Relaxed structures from a DFT study of a free-standing 1.27 nm diameter [111] nanowire of Cu (Fm-3m); 69 atoms per repeat

They can include metastable forms, forms that only their symmetry keeps from distorting, and reference structures, such as a clean host or a free molecule. Many lattices were held, and may come from another functional.

A wire (69 Cu atoms), relaxed in PBEsol:
69
Lattice="6.1932 0 0 0 23.2 0 0 -11.6 20.0918" pbc="T F F"
Cu 4.181 3.663 4.735
Cu 0.008 5.099 4.701
Cu 2.064 6.501 4.699
Cu 4.086 7.937 4.734
Cu 2.064 4.32 5.828
Cu 4.131 5.8 5.836
Cu 0.008 7.281 5.828
Cu 0.025 2.91 5.859
Cu 2.05 8.69 5.858
Cu 4.18 1.537 5.982
Cu 4.086 10.064 5.981
Cu 2.073 2.176 7.057
Cu 4.104 3.639 7.144
Cu 0.004 5.085 7.129
Cu 2.067 6.517 7.128
Cu 4.161 7.961 7.144
Cu 6.19 9.425 7.056
Cu 0 0.822 7.171
Cu 2.068 10.78 7.17
Cu 2.013 0.148 8.386
Cu 4.12 1.398 8.402
Cu 0 2.916 8.381
Cu 2.062 4.352 8.373
Cu 4.129 5.8 8.372
Cu 0.008 7.248 8.374
Cu 2.067 8.685 8.38
Cu 4.137 10.203 8.401
Cu 0.05 11.451 8.384
Cu 6.168 0.728 9.636
Cu 2.09 2.206 9.626
Cu 4.132 3.627 9.629
Cu 0 5.073 9.626
Cu 2.066 6.527 9.626
Cu 4.124 7.973 9.629
Cu 6.164 9.394 9.626
Cu 2.085 10.872 9.636
Cu 2.012 0.131 10.85
Cu 4.129 1.406 10.873
Cu 6.19 2.916 10.885
Cu 2.064 4.35 10.883
Cu 4.127 5.8 10.886
Cu 0 7.25 10.883
Cu 2.067 8.685 10.884
Cu 4.125 10.194 10.872
Cu 0.05 11.469 10.85
Cu 6.185 0.82 12.111
Cu 4.127 3.631 12.125
Cu 6.185 5.076 12.135
Cu 2.069 6.525 12.135
Cu 4.127 7.968 12.125
Cu 2.07 10.78 12.112
Cu 2.062 2.153 12.151
Cu 0 9.447 12.151
Cu 4.129 1.52 13.326
Cu 4.123 10.079 13.326
Cu 6.186 2.887 13.437
Cu 2.033 4.367 13.368
Cu 4.126 5.8 13.377
Cu 0.029 7.233 13.368
Cu 2.068 8.712 13.437
Cu 2.107 2.268 14.552
Cu 4.143 3.618 14.643
Cu 4.108 7.98 14.643
Cu 6.144 9.331 14.552
Cu 0.003 5.023 14.679
Cu 2.057 6.576 14.68
Cu 2.107 4.412 15.771
Cu 4.125 5.799 15.797
Cu 6.143 7.187 15.77

A wire (69 Cu atoms), relaxed in r2SCAN:
69
Lattice="6.1932 0 0 0 23.2 0 0 -11.6 20.0918" pbc="T F F"
Cu 4.159 3.638 4.722
Cu 6.188 5.085 4.671
Cu 2.047 6.508 4.671
Cu 4.07 7.956 4.725
Cu 0.005 2.89 5.832
Cu 2.045 4.321 5.818
Cu 4.125 5.797 5.81
Cu 6.19 7.278 5.815
Cu 2.034 8.709 5.829
Cu 4.16 1.512 5.993
Cu 4.075 10.08 5.987
Cu 2.054 2.177 7.05
Cu 6.187 9.427 7.046
Cu 4.091 3.637 7.138
Cu 6.187 5.083 7.108
Cu 2.063 6.523 7.107
Cu 4.155 7.958 7.139
Cu 0 0.801 7.16
Cu 2.056 10.8 7.161
Cu 2.033 0.144 8.358
Cu 4.139 1.39 8.408
Cu 0 2.915 8.379
Cu 2.054 4.359 8.367
Cu 4.129 5.8 8.367
Cu 0.008 7.251 8.362
Cu 2.069 8.695 8.371
Cu 4.144 10.208 8.403
Cu 0.045 11.461 8.37
Cu 6.189 0.696 9.635
Cu 2.102 2.2 9.627
Cu 4.139 3.624 9.636
Cu 0 5.082 9.63
Cu 2.064 6.533 9.625
Cu 4.129 7.981 9.633
Cu 6.181 9.399 9.625
Cu 2.1 10.906 9.632
Cu 2.035 0.108 10.834
Cu 0.042 11.489 10.834
Cu 4.148 1.398 10.88
Cu 0.007 2.898 10.893
Cu 2.064 4.346 10.886
Cu 4.129 5.803 10.891
Cu 0 7.262 10.89
Cu 2.066 8.706 10.887
Cu 4.135 10.201 10.881
Cu 0.005 0.787 12.114
Cu 4.13 3.616 12.14
Cu 6.186 5.065 12.145
Cu 2.064 6.534 12.14
Cu 4.127 7.982 12.141
Cu 2.065 10.81 12.113
Cu 2.068 2.13 12.161
Cu 0 9.468 12.164
Cu 4.146 1.499 13.347
Cu 0.003 2.874 13.44
Cu 2.039 4.361 13.369
Cu 4.125 5.797 13.391
Cu 0.013 7.235 13.372
Cu 2.058 8.723 13.438
Cu 4.127 10.093 13.351
Cu 2.123 2.269 14.575
Cu 6.15 9.328 14.579
Cu 4.159 3.601 14.672
Cu 0.006 5.013 14.688
Cu 2.05 6.58 14.684
Cu 4.093 7.995 14.675
Cu 2.119 4.424 15.783
Cu 4.138 5.801 15.817
Cu 6.149 7.178 15.784
